Relaxed surfaces of HfTiN2 (P4/mmm)

Miller indices refer to the conventional cell with roughly a = 3.1 Å, c = 4.4 Å. A slab's termination, or an adsorbate's site, needn't be the most stable one. Unless it was free, the lattice is the bulk crystal's, which may come from another functional.

A (110) slab (7 Hf, 14 N and 7 Ti atoms), relaxed in r2SCAN:
28
Lattice="4.3949 0 0 0 4.4069 0 0 0 28.2207" pbc="T T F"
N 2.197 0 7.489
N 0 2.203 7.456
Hf 0 0 7.565
Ti 2.197 2.203 7.715
N 0 0 9.657
Hf 0 2.203 9.735
N 2.197 2.203 9.711
Ti 2.197 0 9.761
Ti 2.197 2.203 11.833
Hf 0 0 11.898
N 2.197 0 11.943
N 0 2.203 11.931
N 0 0 14.11
Ti 2.197 0 14.11
Hf 0 2.203 14.11
N 2.197 2.203 14.11
Hf 0 0 16.322
N 2.197 0 16.278
N 0 2.203 16.289
Ti 2.197 2.203 16.388
Ti 2.197 0 18.46
Hf 0 2.203 18.485
N 2.197 2.203 18.509
N 0 0 18.563
Ti 2.197 2.203 20.506
Hf 0 0 20.656
N 2.197 0 20.731
N 0 2.203 20.764

A (001) slab (4 Hf, 8 N and 4 Ti atoms), relaxed in r2SCAN with the first 8 atoms held:
16
Lattice="3.1161 0 0 0 3.1161 0 0 0 30.3822" pbc="T T F"
N 0 0 11.895
Ti 1.558 1.558 11.895
Hf 0 0 14.092
N 1.558 1.558 14.092
N 0 0 16.29
Ti 1.558 1.558 16.29
Hf 0 0 18.487
N 1.558 1.558 18.487
N 0 0 7.471
Ti 1.558 1.558 7.63
Hf 0 0 9.71
N 1.558 1.558 9.701
N 0 0 20.698
Ti 1.558 1.558 20.666
Hf 0 0 22.77
N 1.558 1.558 22.956
